Relaxed surfaces of Mg3Ni2 (P-3m1)

Miller indices refer to the conventional cell with roughly a = 4.3 Å, c = 5.2 Å. A slab's termination, or an adsorbate's site, needn't be the most stable one. Unless it was free, the lattice is the bulk crystal's, which may come from another functional.

A (0001) slab (9 Mg and 6 Ni atoms), relaxed in r2SCAN:
15
Lattice="4.2947 0 0 -2.1474 3.7193 0 0 0 28.4655" pbc="T T F"
Mg 0 2.48 7.172
Ni 2.147 1.24 8.38
Mg 0 0 9.021
Ni 0 2.48 9.648
Mg 2.147 1.24 10.856
Mg 0 2.48 12.393
Ni 2.147 1.24 13.562
Mg 0 0 14.233
Ni 0 2.48 14.903
Mg 2.147 1.24 16.073
Mg 0 2.48 17.61
Ni 2.147 1.24 18.818
Mg 0 0 19.445
Ni 0 2.48 20.086
Mg 2.147 1.24 21.293

A (11-20) slab (18 Mg and 12 Ni atoms), relaxed in r2SCAN:
30
Lattice="5.2297 0 0 0 7.4386 0 0 0 25.0568" pbc="T T F"
Mg 0 0 7.018
Mg 1.974 2.448 7.088
Mg 3.256 4.991 7.088
Ni 4.685 2.619 7.366
Ni 0.545 4.819 7.366
Ni 0.702 1.269 9.104
Ni 4.528 6.169 9.104
Mg 3.415 1.219 9.297
Mg 1.814 6.219 9.297
Mg 0 3.719 9.491
Mg 0 0 11.32
Mg 1.856 2.466 11.436
Mg 3.374 4.973 11.436
Ni 4.565 2.479 11.578
Ni 0.665 4.959 11.578
Ni 0.665 1.24 13.478
Ni 4.565 6.199 13.478
Mg 3.374 1.254 13.621
Mg 1.856 6.185 13.621
Mg 0 3.719 13.737
Mg 0 0 15.566
Mg 1.814 2.5 15.76
Mg 3.415 4.939 15.76
Ni 4.528 2.45 15.952
Ni 0.702 4.989 15.952
Ni 0.545 1.1 17.691
Ni 4.685 6.339 17.691
Mg 3.256 1.271 17.969
Mg 0 3.719 18.039
Mg 1.974 6.167 17.969

A (10-10) slab (24 Mg and 16 Ni atoms), relaxed in r2SCAN:
40
Lattice="4.2947 0 0 0 10.4594 0 0 0 29.1973" pbc="T T F"
Mg 0 0.572 7.172
Mg 2.147 3.233 8.152
Mg 2.147 8.568 8.269
Ni 2.147 0.623 8.526
Ni 2.147 5.756 8.593
Ni 0 4.595 9.296
Ni 0 9.809 9.411
Mg 0 7.049 9.645
Mg 0 1.904 9.766
Mg 2.147 5.025 10.868
Mg 2.147 10.331 10.892
Ni 0 0.672 12.118
Ni 0 5.899 12.142
Mg 0 8.619 12.114
Mg 0 3.397 12.236
Mg 2.147 1.814 13.347
Mg 2.147 7.075 13.319
Ni 2.147 4.579 13.361
Ni 2.147 9.764 13.369
Mg 0 5.262 14.618
Mg 0 10.427 14.58
Ni 2.147 0.651 15.836
Ni 2.147 5.925 15.828
Mg 2.147 3.415 15.851
Mg 2.147 8.614 15.878
Mg 0 1.832 16.961
Ni 0 4.558 17.08
Mg 0 7.07 17.083
Ni 0 9.79 17.056
Mg 2.147 0.205 18.33
Mg 2.147 5.358 18.305
Mg 0 3.326 19.431
Mg 0 8.64 19.552
Ni 0 5.88 19.786
Ni 0 0.634 19.901
Ni 2.147 9.933 20.604
Ni 2.147 4.606 20.672
Mg 2.147 7.122 20.928
Mg 2.147 1.997 21.045
Mg 0 4.658 22.026

A (01-12) slab (18 Mg and 12 Ni atoms), relaxed in r2SCAN with the first 10 atoms held:
30
Lattice="4.2947 0 0 0 9.093 0 0 0 25.3552" pbc="T T F"
Ni 0 1.647 11.438
Mg 2.147 6.131 11.526
Mg 2.147 3.043 11.608
Mg 2.147 9.047 11.69
Ni 0 4.439 11.778
Ni 2.147 4.689 13.577
Mg 0 0.081 13.665
Mg 0 6.085 13.747
Mg 0 2.997 13.829
Ni 2.147 7.481 13.917
Mg 2.147 6.201 6.87
Mg 2.147 0.116 7.337
Mg 2.147 3.299 7.425
Ni 0 4.894 7.39
Ni 0 7.345 7.682
Ni 2.147 7.547 9.156
Mg 0 3.003 9.344
Ni 2.147 1.426 9.577
Mg 0 5.913 9.641
Mg 0 9.013 9.577
Mg 2.147 3.215 15.714
Mg 2.147 0.115 15.779
Ni 0 7.702 15.778
Mg 2.147 6.125 16.012
Ni 0 1.581 16.199
Ni 2.147 1.782 17.673
Mg 0 5.829 17.93
Ni 2.147 4.234 17.966
Mg 0 9.012 18.019
Mg 0 2.927 18.486
